Relaxed structures: Fm-3m Au(110) on P21/c As2S3(010)

4 cells of Au(110) on 1 of As2S3(010), with [001] along [100]; the film is strained by +3.6% and −1.4% in the plane and −1.6% along its normal. The learned potential PET-MAD placed the film on the substrate, for up to three pairs of terminations. DFT then relaxed up to 6 Å on each side of the interface, with the rest of the substrate held and the rest of the film rigid, and the same atoms of each slab alone.

The interface (16 As, 32 Au and 24 S atoms), relaxed in r2SCAN+rVV10:
72
Lattice="4.2578 0 0 -0.0884 11.4716 0 0 0 43.2" pbc="T T F"
S 0.107 9.723 7.027
S 0.158 4.653 7.122
As 1.598 11.314 7.704
As 1.663 3.079 7.804
S 2.47 7.175 8.027
S 0.378 1.438 8.749
As 3.75 8.818 9.005
As 3.77 5.612 9.064
S 2.23 10.385 9.652
S 2.284 4.006 9.778
S 2.025 7.484 11.835
S 2.08 1.14 12.015
As 0.55 5.888 12.565
As 0.57 2.692 12.689
S 3.926 10.07 12.832
S 1.842 4.334 13.668
As 2.655 8.428 13.811
As 2.724 0.152 13.935
S 4.164 6.875 14.485
S 4.198 1.748 14.665
S -0.028 9.724 16.64
S 0.005 4.596 16.82
As 1.446 11.32 17.37
As 1.515 3.043 17.494
S 2.328 7.137 17.637
S 0.243 1.402 18.473
As 3.599 8.779 18.616
As 3.619 5.584 18.74
S 2.09 10.332 19.29
S 2.145 3.988 19.47
S 1.835 7.565 21.572
S 1.884 1.068 21.691
As 0.442 2.702 22.142
As 0.427 5.926 22.088
S 3.801 10.068 22.845
S 1.724 4.335 23.124
As 2.569 0.231 23.786
As 2.503 8.408 23.76
S 4.021 6.763 24.198
S 4.075 1.889 24.258
Au 2.941 2.888 26.3
Au 2.931 5.756 26.288
Au 2.833 8.654 26.379
Au 2.808 11.438 26.419
Au 0.854 4.315 27.549
Au 0.812 1.444 27.643
Au 0.775 7.175 27.632
Au 0.686 10.039 27.652
Au 2.935 2.886 29.1
Au 2.92 5.722 29.097
Au 2.951 0.011 29.182
Au 2.885 8.591 29.164
Au 0.815 1.451 30.536
Au 0.789 4.301 30.51
Au 0.771 7.149 30.53
Au 0.757 10.031 30.534
Au 2.939 2.863 31.985
Au 2.917 5.731 31.985
Au 2.895 8.599 31.985
Au 2.873 11.467 31.985
Au 0.821 1.429 33.353
Au 0.799 4.297 33.353
Au 0.777 7.165 33.353
Au 0.755 10.033 33.353
Au 2.942 2.861 34.957
Au 2.919 5.729 34.957
Au 2.897 8.597 34.957
Au 2.875 11.465 34.957
Au 0.825 1.426 36.147
Au 0.803 4.294 36.147
Au 0.781 7.162 36.147
Au 0.759 10.03 36.147

The slab of P21/c As2S3(010) alone (16 As and 24 S atoms), relaxed in r2SCAN+rVV10:
40
Lattice="4.2578 0 0 -0.0884 11.4716 0 0 0 30.72" pbc="T T F"
S 0.107 9.723 6.73
S 0.158 4.653 6.825
As 1.598 11.314 7.406
As 1.663 3.079 7.506
S 2.47 7.175 7.73
S 0.378 1.438 8.452
As 3.75 8.818 8.708
As 3.77 5.612 8.766
S 2.23 10.385 9.355
S 2.284 4.006 9.48
S 2.025 7.484 11.537
S 2.08 1.14 11.717
As 0.55 5.888 12.267
As 0.57 2.692 12.391
S 3.926 10.07 12.535
S 1.842 4.334 13.37
As 2.655 8.428 13.514
As 2.724 0.152 13.637
S 4.164 6.875 14.188
S 4.198 1.748 14.368
S -0.028 9.724 16.342
S 0.005 4.596 16.522
As 1.446 11.32 17.072
As 1.515 3.043 17.196
S 2.328 7.137 17.339
S 0.243 1.402 18.175
As 3.599 8.779 18.318
As 3.619 5.584 18.442
S 2.09 10.332 18.992
S 2.145 3.988 19.172
S 1.873 7.481 21.218
S 1.932 1.091 21.359
As 0.411 5.863 21.932
As 0.428 2.663 22
S 3.795 10.044 22.238
S 1.705 4.302 22.983
As 2.52 8.399 23.189
As 2.59 0.167 23.305
S 4.002 6.811 23.872
S 4.057 1.764 23.984

The strained slab of Fm-3m Au(110) alone (32 Au atoms), relaxed in r2SCAN+rVV10:
32
Lattice="4.2578 0 0 -0.0884 11.4716 0 0 0 23.04" pbc="T T F"
Au 2.967 2.862 6.616
Au 2.945 5.73 6.616
Au 2.922 8.598 6.616
Au 2.9 11.465 6.616
Au 0.847 1.428 7.809
Au 0.825 4.296 7.809
Au 0.803 7.164 7.809
Au 0.781 10.032 7.809
Au 2.962 2.86 9.412
Au 2.94 5.728 9.412
Au 2.918 8.596 9.412
Au 2.896 11.464 9.412
Au 0.844 1.427 10.772
Au 0.822 4.295 10.772
Au 0.8 7.163 10.772
Au 0.778 10.03 10.772
Au 2.962 2.861 12.262
Au 2.94 5.729 12.262
Au 2.917 8.596 12.262
Au 2.895 11.464 12.262
Au 0.844 1.427 13.63
Au 0.822 4.295 13.63
Au 0.799 7.162 13.63
Au 0.777 10.03 13.63
Au 2.964 2.859 15.234
Au 2.942 5.727 15.234
Au 2.92 8.595 15.234
Au 2.897 11.463 15.234
Au 0.848 1.424 16.424
Au 0.826 4.292 16.424
Au 0.803 7.16 16.424
Au 0.781 10.028 16.424
